Relaxed surfaces of ZrVTc2 (Fm-3m)

Miller indices refer to the conventional cell with roughly a = 6.3 Å. A slab's termination, or an adsorbate's site, needn't be the most stable one. Unless it was free, the lattice is the bulk crystal's, which may come from another functional.

A (110) slab (10 Tc, 5 V and 5 Zr atoms, net moment 0.7 μB), relaxed in r2SCAN:
20
Lattice="4.4415 0 0 0 6.2812 0 0 0 23.8829" pbc="T T F"
Zr 0 0 7.35
Tc 2.221 1.611 7.593
Tc 2.221 4.67 7.593
V 0 3.141 7.753
V 2.221 0 9.62
Tc 0 1.545 9.686
Tc 0 4.736 9.686
Zr 2.221 3.141 9.776
Zr 0 0 11.941
Tc 2.221 1.56 11.941
V 0 3.141 11.941
Tc 2.221 4.721 11.941
Zr 2.221 3.141 14.107
Tc 0 1.545 14.197
Tc 0 4.736 14.197
V 2.221 0 14.263
V 0 3.141 16.13
Tc 2.221 1.611 16.29
Tc 2.221 4.67 16.29
Zr 0 0 16.533

A (100) slab (16 Tc, 8 V and 8 Zr atoms), relaxed in r2SCAN:
32
Lattice="6.2812 0 0 0 6.2812 0 0 0 27.5624" pbc="T T F"
Tc 1.57 1.57 7.792
Tc 1.57 4.711 7.792
Zr 6.086 0 8.905
Zr 3.335 3.141 8.905
V 2.852 0 9.199
V 0.288 3.141 9.199
Tc 4.711 1.57 10.63
Tc 4.711 4.711 10.63
Tc 1.57 1.57 10.658
Tc 1.57 4.711 10.658
V 6.257 0 12.16
V 3.165 3.141 12.16
Zr 3.146 0 12.251
Zr 6.276 3.141 12.251
Tc 1.57 1.57 13.774
Tc 4.711 1.57 13.788
Tc 1.57 4.711 13.774
Tc 4.711 4.711 13.788
Zr 0.005 0 15.311
Zr 3.135 3.141 15.311
V 3.116 0 15.402
V 0.025 3.141 15.402
Tc 1.57 1.57 16.932
Tc 4.711 1.57 16.905
Tc 1.57 4.711 16.932
Tc 4.711 4.711 16.905
V 5.993 0 18.363
V 3.429 3.141 18.363
Zr 2.946 0 18.657
Zr 0.195 3.141 18.657
Tc 4.711 1.57 19.77
Tc 4.711 4.711 19.77

A (331) slab (32 Tc, 16 V and 16 Zr atoms, net moment 0.1 μB), relaxed in r2SCAN:
64
Lattice="4.4415 0 0 0 19.3599 0 0 0 26.528" pbc="T T F"
Zr 0 0.034 7.583
Tc 2.221 17.829 8.039
Tc 0 8.189 8.121
V 2.221 6.694 8.53
V 0 16.366 8.489
Zr 2.221 3.5 8.725
Tc 0 5.157 8.704
Tc 2.221 14.836 8.671
Zr 0 13.186 8.77
Tc 0 2.001 9.317
Tc 2.221 11.635 9.294
V 2.221 0.479 9.665
V 0 10.115 9.692
Tc 2.221 8.67 9.953
Tc 0 18.366 10.026
Zr 0 7.134 10.51
Zr 2.221 16.822 10.465
Tc 2.221 5.583 10.732
Tc 0 15.245 10.711
V 0 4.061 10.988
V 2.221 13.733 10.979
Tc 2.221 2.589 11.362
Tc 0 12.258 11.37
Zr 0 1.044 11.817
Zr 2.221 10.717 11.759
Tc 0 9.192 12.21
Tc 2.221 18.886 12.192
V 2.221 7.663 12.648
V 0 17.344 12.601
Tc 2.221 15.797 12.931
Tc 0 6.109 12.961
Zr 2.221 4.576 13.275
Zr 0 14.274 13.253
Tc 0 3.054 13.597
Tc 2.221 12.741 13.567
V 2.221 1.507 13.927
V 0 11.188 13.88
Tc 2.221 9.659 14.318
Tc 0 19.324 14.336
Zr 2.221 17.806 14.711
Zr 0 8.133 14.769
Tc 2.221 6.593 15.158
Tc 0 16.262 15.166
V 0 5.117 15.549
V 2.221 14.79 15.54
Tc 2.221 3.605 15.817
Tc 0 13.267 15.796
Zr 2.221 11.717 16.018
Zr 0 2.029 16.063
Tc 2.221 0.484 16.502
Tc 0 10.181 16.575
V 2.221 8.736 16.836
V 0 18.371 16.863
Tc 0 7.215 17.234
Tc 2.221 16.85 17.211
Zr 2.221 5.665 17.758
Tc 2.221 13.693 17.824
Zr 0 15.35 17.803
Tc 0 4.014 17.857
V 2.221 2.485 18.039
V 0 12.156 17.998
Tc 2.221 10.661 18.407
Tc 0 1.021 18.489
Zr 2.221 18.816 18.945

A (311) slab (24 Tc, 12 V and 12 Zr atoms, net moment 4.6 μB), relaxed in r2SCAN:
48
Lattice="4.4415 0 0 0 14.7307 0 0 0 26.3631" pbc="T T F"
Zr 0 0.044 7.467
Tc 0 12.23 8.15
Tc 2.221 5.766 8.327
V 2.221 1.883 8.708
V 0 9.316 8.682
Tc 2.221 14.14 8.849
Tc 0 6.748 8.972
Zr 0 4.068 9.225
Zr 2.221 11.359 9.268
Tc 0 1.337 9.794
Tc 2.221 8.634 9.772
V 0 13.318 10.242
V 2.221 5.961 10.536
Tc 2.221 3.355 10.742
Tc 0 10.656 10.745
Zr 2.221 0.613 11.318
Zr 0 7.999 11.352
Tc 2.221 12.663 11.696
Tc 0 5.296 11.766
V 0 2.668 12.209
V 2.221 10.059 12.18
Tc 0 14.721 12.744
Tc 2.221 7.358 12.751
Zr 0 12.078 13.146
Zr 2.221 4.662 13.217
Tc 2.221 2.019 13.619
Tc 0 9.382 13.612
V 0 6.68 14.183
V 2.221 14.072 14.154
Tc 2.221 11.443 14.597
Tc 0 4.076 14.667
Zr 0 1.395 15.045
Zr 2.221 8.74 15.011
Tc 2.221 6.083 15.618
Tc 0 13.384 15.622
V 0 10.778 15.827
V 2.221 3.421 16.121
Tc 2.221 0.672 16.569
Tc 0 8.105 16.591
Zr 0 5.38 17.095
Zr 2.221 12.671 17.138
Tc 2.221 9.992 17.391
Tc 0 2.6 17.514
V 0 0.126 17.655
V 2.221 7.424 17.681
Tc 0 10.973 18.037
Tc 2.221 4.51 18.213
Zr 2.221 1.965 18.896

A (210) slab (32 Tc, 16 V and 16 Zr atoms, net moment 2.6 μB), relaxed in r2SCAN:
64
Lattice="6.2812 0 0 0 14.0451 0 0 0 26.2361" pbc="T T F"
Tc 1.388 2.169 7.775
Tc 4.893 2.169 7.775
Zr 0 13.941 8.126
Zr 3.141 7.018 8.168
V 0 6.685 8.418
V 3.141 0.098 8.464
Tc 1.559 4.948 8.877
Tc 4.722 4.948 8.877
Tc 1.653 11.965 8.993
Tc 4.628 11.965 8.993
Zr 0 9.829 9.334
V 0 2.702 9.614
Zr 3.141 2.878 9.618
V 3.141 9.916 9.781
Tc 1.59 7.73 10.227
Tc 4.691 7.73 10.227
Tc 1.563 0.672 10.319
Tc 4.718 0.672 10.319
V 3.141 5.687 11.003
V 0 12.574 10.955
Zr 0 5.571 11.051
Zr 3.141 12.634 11.113
Tc 1.585 3.504 11.734
Tc 4.696 3.504 11.734
Tc 1.542 10.495 11.661
Tc 4.739 10.495 11.661
V 0 8.445 12.292
Zr 0 1.374 12.422
V 3.141 1.431 12.433
Zr 3.141 8.44 12.443
Tc 1.584 6.343 13.081
Tc 4.698 6.343 13.081
Tc 1.557 13.32 13.155
Tc 4.724 13.32 13.155
V 0 4.187 13.803
Zr 3.141 4.244 13.815
Zr 0 11.223 13.793
V 3.141 11.218 13.944
Tc 1.556 2.114 14.502
Tc 4.725 2.114 14.502
Tc 1.599 9.169 14.575
Tc 4.683 9.169 14.575
Zr 0 7.029 15.124
Zr 3.141 0.048 15.185
V 0 13.977 15.233
V 3.141 7.089 15.281
Tc 1.578 4.946 15.917
Tc 4.704 4.946 15.917
Tc 1.551 11.933 16.009
Tc 4.731 11.933 16.009
V 0 9.747 16.455
Zr 0 2.74 16.618
V 3.141 2.916 16.622
Zr 3.141 9.834 16.902
Tc 1.488 7.698 17.243
Tc 4.794 7.698 17.243
Tc 1.581 0.67 17.359
Tc 4.7 0.67 17.359
V 0 5.52 17.772
V 3.141 12.978 17.818
Zr 3.141 5.722 18.11
Zr 0 12.646 18.068
Tc 1.753 3.449 18.461
Tc 4.529 3.449 18.461

A (211) slab (16 Tc, 8 V and 8 Zr atoms, net moment 1.9 μB), relaxed in r2SCAN:
32
Lattice="4.4415 0 0 0 10.8793 0 0 0 23.975" pbc="T T F"
Zr 0 0.242 7.448
Tc 0 2.712 7.705
V 0 5.41 7.802
Tc 0 8.37 7.762
Tc 2.221 4.481 8.746
Zr 2.221 7.28 8.673
Tc 2.221 10.093 8.729
V 2.221 1.775 8.89
V 0 9.062 9.948
Tc 0 6.318 10.014
Tc 0 0.866 10.073
Zr 0 3.582 10.134
Tc 2.221 8.128 11.25
V 2.221 5.49 11.307
Tc 2.221 2.67 11.356
Zr 2.221 10.815 11.361
Tc 0 4.582 12.619
Zr 0 7.317 12.614
V 0 1.763 12.668
Tc 0 10.004 12.725
Zr 2.221 3.67 13.841
Tc 2.221 6.387 13.902
Tc 2.221 0.935 13.961
V 2.221 9.07 14.027
V 0 5.478 15.085
Tc 0 2.772 15.229
Tc 0 8.039 15.246
Zr 0 10.852 15.302
V 2.221 1.843 16.173
Tc 2.221 9.763 16.213
Tc 2.221 4.541 16.27
Zr 2.221 7.011 16.527
